Relaxed structures: P-4m2 InGaP2(112) [zincblende (110)] on Fm-3m MgS(100)

3 cells of InGaP2(112) on 10 of MgS(100), with [11-1] along [01-3]; the film is strained by +2.1% and −3.1% in the plane and +0.9% along its normal. The learned potential PET-MAD placed the film on the substrate, for up to three pairs of terminations. DFT then relaxed up to 6 Å on each side of the interface, with the rest of the substrate held and the rest of the film rigid, and the same atoms of each slab alone.

The interface (33 Ga, 33 In, 70 Mg, 66 P and 70 S atoms), relaxed in r2SCAN+rVV10:
272
Lattice="3.6629 7.3259 0 -14.6518 7.3259 0 0 0 53.76" pbc="T T F"
S -1.833 1.828 7.296
S -9.159 5.491 7.296
S -5.496 5.491 7.296
S -1.833 5.491 7.296
S 1.83 5.491 7.296
S -12.822 9.153 7.296
S -9.159 9.153 7.296
S -5.496 9.154 7.296
S -1.833 9.153 7.296
S -9.159 12.816 7.296
Mg -3.666 3.662 7.479
Mg -0.003 3.662 7.479
Mg -10.992 7.325 7.479
Mg -7.329 7.325 7.479
Mg -3.666 7.325 7.479
Mg -0.003 7.325 7.479
Mg 3.66 7.325 7.479
Mg -10.992 10.988 7.479
Mg -7.329 10.988 7.479
Mg -3.666 10.988 7.479
Mg -1.832 1.831 9.907
Mg -9.158 5.494 9.907
Mg -5.495 5.494 9.907
Mg -1.832 5.494 9.907
Mg 1.831 5.494 9.907
Mg -12.82 9.156 9.907
Mg -9.158 9.156 9.907
Mg -5.495 9.156 9.907
Mg -1.832 9.156 9.907
Mg -9.158 12.819 9.907
S -3.664 3.66 9.987
S -0.001 3.66 9.987
S -10.989 7.323 9.987
S -7.327 7.323 9.987
S -3.664 7.323 9.987
S -0.001 7.323 9.987
S 3.662 7.323 9.987
S -10.989 10.986 9.987
S -7.327 10.986 9.987
S -3.664 10.986 9.987
Mg 0 0 12.551
S -1.831 1.832 12.551
Mg -7.326 3.663 12.551
Mg -3.663 3.663 12.551
Mg 0 3.663 12.551
S -9.157 5.494 12.551
S -5.494 5.494 12.551
S -1.832 5.494 12.551
S 1.831 5.494 12.551
Mg -10.989 7.326 12.551
Mg -7.326 7.326 12.551
Mg -3.663 7.326 12.551
Mg 0 7.326 12.551
S -12.82 9.157 12.551
S -9.157 9.157 12.551
S -5.494 9.157 12.551
S -1.831 9.157 12.551
Mg -10.989 10.989 12.551
Mg -7.326 10.989 12.551
S -9.157 12.82 12.551
S 0 0 15.141
Mg -1.831 1.832 15.141
S -7.326 3.663 15.141
S -3.663 3.663 15.141
S 0 3.663 15.141
Mg -9.157 5.494 15.141
Mg -5.494 5.494 15.141
Mg -1.832 5.494 15.141
Mg 1.831 5.494 15.141
S -10.989 7.326 15.141
S -7.326 7.326 15.141
S -3.663 7.326 15.141
S 0 7.326 15.141
Mg -12.82 9.157 15.141
Mg -9.157 9.157 15.141
Mg -5.494 9.157 15.141
Mg -1.831 9.157 15.141
S -10.989 10.989 15.141
S -7.326 10.989 15.141
Mg -9.157 12.82 15.141
Mg 0 0 17.731
S -1.831 1.832 17.731
Mg -7.326 3.663 17.731
Mg -3.663 3.663 17.731
Mg 0 3.663 17.731
S -9.157 5.494 17.731
S -5.494 5.494 17.731
S -1.832 5.494 17.731
S 1.831 5.494 17.731
Mg -10.989 7.326 17.731
Mg -7.326 7.326 17.731
Mg -3.663 7.326 17.731
Mg 0 7.326 17.731
S -12.82 9.157 17.731
S -9.157 9.157 17.731
S -5.494 9.157 17.731
S -1.831 9.157 17.731
Mg -10.989 10.989 17.731
Mg -7.326 10.989 17.731
S -9.157 12.82 17.731
Mg -9.18 5.48 20.235
Mg -1.813 5.514 20.23
S -0.011 0.011 20.274
Mg -1.836 1.829 20.349
S -3.615 3.703 20.28
Mg -5.508 5.48 20.305
Mg 1.806 5.461 20.338
S -7.362 7.297 20.304
S -3.637 7.331 20.298
S -0.021 7.29 20.345
Mg -1.815 9.175 20.343
S -10.986 10.975 20.267
S -0.045 3.68 20.381
S -10.954 7.302 20.397
Mg -12.818 9.149 20.417
Mg -9.157 9.151 20.36
Mg -5.521 9.176 20.415
S -7.306 11.024 20.389
S -3.712 10.994 20.369
Mg -9.14 12.853 20.381
Mg -10.951 10.98 22.748
Mg -3.665 3.702 22.787
S -5.47 5.487 22.763
Mg -7.289 7.267 22.813
Mg 3.619 7.325 22.771
Mg -3.703 7.396 22.798
S -1.739 9.166 22.848
S -1.864 1.839 22.884
S 1.82 5.409 22.87
S -9.135 9.146 22.892
S -9.22 12.894 22.92
Mg 0.061 7.314 22.979
S -5.555 9.117 23.002
S -12.829 9.171 23.018
Mg -0.045 3.596 23.089
Mg -3.597 10.888 23.054
Mg -7.414 11.029 23.062
Mg -11.013 7.411 23.196
S -1.935 5.633 23.525
S -9.013 5.407 23.572
P 1.74 6.84 25.773
P -3.148 9.094 25.751
P -7.891 11.397 25.752
P -0.298 3.021 25.879
P -5.274 5.324 25.933
P -10.197 7.677 25.893
Ga -9.618 5.396 26.04
In -3.008 6.502 25.967
In 1.767 4.382 26.328
In -8.061 8.96 26.252
Ga -0.077 0.765 26.443
Ga -5.025 3.074 26.447
In -9.198 11.998 27.847
P -3.378 2.41 27.948
P -8.254 4.747 27.872
P -13.177 7.208 27.915
In -4.402 9.528 27.894
Ga -1.305 3.596 27.969
Ga -6.155 5.862 28.031
P -1.664 5.923 28.037
In 0.515 7.227 27.98
Ga -11.098 8.35 27.963
P -6.557 8.204 28.105
P -11.391 10.725 28.071
P -0.052 2.948 29.903
P -9.837 7.808 29.915
In 0.174 0.419 30.039
In -9.567 5.276 29.976
P -4.909 5.374 29.974
Ga -2.847 6.553 30.02
Ga -7.749 8.967 30.024
Ga -12.606 11.411 30.022
In -4.724 2.864 30.053
P 1.674 6.441 30.09
P -3.232 8.896 30.073
P -8.098 11.332 30.056
In -1.339 3.459 32.037
In -6.223 5.901 32.037
P -1.592 5.974 31.952
Ga 0.501 7.114 32.034
In -11.107 8.343 32.037
P -6.476 8.415 31.952
Ga -4.383 9.556 32.034
P -11.36 10.857 31.952
Ga -9.267 11.998 32.034
P -3.502 2.147 32.118
P -8.386 4.59 32.118
P -13.27 7.032 32.118
P 1.754 6.56 33.976
P -3.13 9.002 33.976
P -8.014 11.444 33.976
Ga 0.184 0.375 34.058
P -0.156 2.734 34.142
Ga -4.7 2.817 34.058
In 2.007 4.046 34.061
P -5.04 5.176 34.142
Ga -9.584 5.259 34.058
In -2.877 6.488 34.061
P -9.924 7.618 34.142
In -7.761 8.93 34.061
P -3.447 2.263 35.999
P -8.332 4.705 35.999
P -13.215 7.147 35.999
Ga -1.355 3.403 36.081
Ga -6.239 5.845 36.081
In 0.469 7.074 36.084
Ga -11.122 8.287 36.081
In -4.415 9.516 36.084
In -9.299 11.958 36.084
P -1.694 5.763 36.165
P -6.578 8.205 36.165
P -11.462 10.647 36.165
P -0.102 2.849 38.023
P -4.986 5.291 38.023
P -9.87 7.733 38.023
In 0.152 0.335 38.108
In -4.732 2.777 38.108
Ga 1.991 3.99 38.105
In -9.616 5.219 38.108
Ga -2.893 6.432 38.105
Ga -7.777 8.874 38.105
P 1.652 6.349 38.189
P -3.232 8.791 38.189
P -8.116 11.233 38.189
P -1.64 5.878 40.046
P -6.524 8.32 40.046
P -11.408 10.762 40.046
In -1.387 3.363 40.132
In -6.271 5.805 40.132
Ga 0.453 7.018 40.128
In -11.154 8.247 40.132
Ga -4.431 9.46 40.128
Ga -9.315 11.902 40.128
P -3.55 2.052 40.212
P -8.433 4.494 40.212
P -13.317 6.936 40.212
Ga 0.123 0.286 42.13
Ga -4.761 2.728 42.13
In 1.95 3.979 42.12
Ga -9.645 5.17 42.13
In -2.934 6.421 42.12
P 1.675 6.493 42.094
In -7.818 8.863 42.12
P -3.209 8.935 42.094
P -8.092 11.377 42.094
P -0.209 2.654 42.246
P -5.093 5.096 42.246
P -9.977 7.537 42.246
P -3.484 2.176 44.072
P -8.368 4.618 44.072
P -13.252 7.06 44.072
Ga -1.404 3.326 44.215
P -1.748 5.683 44.234
Ga -6.288 5.768 44.215
P -6.631 8.124 44.234
Ga -11.172 8.21 44.215
P -11.515 10.566 44.234
In 0.426 6.985 44.278
In -4.458 9.427 44.278
In -9.342 11.869 44.278
In -0.207 0.464 45.843
In -5.091 2.906 45.843
Ga 1.581 4.063 45.764
In -9.975 5.348 45.843
Ga -3.303 6.505 45.764
Ga -8.187 8.947 45.764
P -0.379 2.928 46.333
P -5.263 5.37 46.333
P -10.147 7.812 46.333
P 1.535 6.286 46.484
P -3.349 8.728 46.484
P -8.233 11.17 46.484

The strained slab of P-4m2 InGaP2(112) [zincblende (110)] alone (33 Ga, 33 In and 66 P atoms), relaxed in r2SCAN+rVV10:
132
Lattice="3.6629 7.3259 0 -14.6518 7.3259 0 0 0 34.56" pbc="T T F"
P 1.735 6.687 6.869
P -3.149 9.129 6.869
P -8.033 11.571 6.869
P -0.41 2.897 7.023
P -5.294 5.339 7.023
P -10.178 7.781 7.023
In 1.665 4.246 7.503
In -3.22 6.687 7.503
In -8.103 9.129 7.503
Ga -0.132 0.652 7.613
Ga -5.016 3.094 7.613
Ga -9.9 5.536 7.613
P -3.411 2.349 9.131
Ga -1.318 3.491 9.142
P -8.296 4.791 9.131
Ga -6.202 5.933 9.142
In 0.505 7.149 9.066
P -13.179 7.233 9.131
Ga -11.086 8.375 9.142
In -4.379 9.59 9.066
In -9.263 12.033 9.066
P -1.668 5.843 9.284
P -6.552 8.285 9.284
P -11.436 10.728 9.284
P -0.073 2.94 11.116
P -4.957 5.382 11.117
P -9.841 7.824 11.117
In 0.155 0.416 11.24
In -4.729 2.858 11.24
Ga 2.018 4.093 11.231
In -9.613 5.3 11.24
Ga -2.866 6.535 11.231
Ga -7.75 8.977 11.231
P 1.641 6.451 11.259
P -3.243 8.893 11.259
P -8.127 11.335 11.259
In -1.35 3.456 13.237
In -6.234 5.898 13.237
P -1.603 5.971 13.152
Ga 0.49 7.111 13.233
In -11.118 8.34 13.237
P -6.487 8.413 13.152
Ga -4.394 9.553 13.233
P -11.371 10.855 13.152
Ga -9.278 11.995 13.233
P -3.513 2.145 13.318
P -8.397 4.587 13.318
P -13.281 7.029 13.318
P 1.742 6.557 15.175
P -3.141 8.999 15.175
P -8.025 11.441 15.175
Ga 0.173 0.372 15.257
P -0.167 2.732 15.341
Ga -4.711 2.814 15.257
In 1.996 4.043 15.26
P -5.051 5.174 15.341
Ga -9.595 5.256 15.257
In -2.888 6.485 15.26
P -9.935 7.616 15.341
In -7.772 8.927 15.26
P -3.459 2.26 17.198
P -8.343 4.702 17.198
P -13.226 7.144 17.198
Ga -1.366 3.401 17.281
Ga -6.25 5.843 17.281
In 0.458 7.072 17.284
Ga -11.133 8.284 17.281
In -4.426 9.514 17.284
In -9.31 11.955 17.284
P -1.705 5.76 17.365
P -6.589 8.202 17.365
P -11.473 10.644 17.365
P -0.113 2.847 19.222
P -4.997 5.289 19.222
P -9.881 7.731 19.222
In 0.141 0.332 19.307
In -4.743 2.774 19.307
Ga 1.98 3.987 19.304
In -9.627 5.216 19.307
Ga -2.904 6.429 19.304
Ga -7.788 8.871 19.304
P 1.641 6.347 19.388
P -3.243 8.789 19.388
P -8.127 11.231 19.388
P -1.651 5.875 21.246
P -6.535 8.317 21.246
P -11.419 10.759 21.246
In -1.398 3.361 21.331
In -6.282 5.803 21.331
Ga 0.442 7.016 21.328
In -11.165 8.245 21.331
Ga -4.442 9.458 21.328
Ga -9.326 11.9 21.328
P -3.561 2.049 21.412
P -8.444 4.491 21.412
P -13.328 6.933 21.412
Ga 0.112 0.284 23.329
Ga -4.772 2.725 23.329
In 1.939 3.977 23.32
Ga -9.656 5.168 23.329
In -2.945 6.419 23.32
P 1.664 6.491 23.293
In -7.829 8.861 23.32
P -3.22 8.933 23.293
P -8.104 11.375 23.293
P -0.22 2.651 23.446
P -5.104 5.093 23.446
P -9.988 7.535 23.446
P -3.495 2.173 25.272
P -8.379 4.615 25.272
P -13.263 7.057 25.272
Ga -1.415 3.323 25.414
P -1.759 5.68 25.433
Ga -6.299 5.765 25.414
P -6.643 8.122 25.433
Ga -11.183 8.207 25.414
P -11.527 10.564 25.433
In 0.415 6.982 25.477
In -4.469 9.424 25.477
In -9.353 11.866 25.477
In -0.218 0.461 27.042
In -5.102 2.903 27.042
Ga 1.57 4.06 26.963
In -9.986 5.345 27.042
Ga -3.314 6.502 26.963
Ga -8.198 8.944 26.963
P -0.39 2.925 27.532
P -5.274 5.367 27.532
P -10.158 7.809 27.532
P 1.524 6.283 27.683
P -3.36 8.725 27.683
P -8.244 11.167 27.683
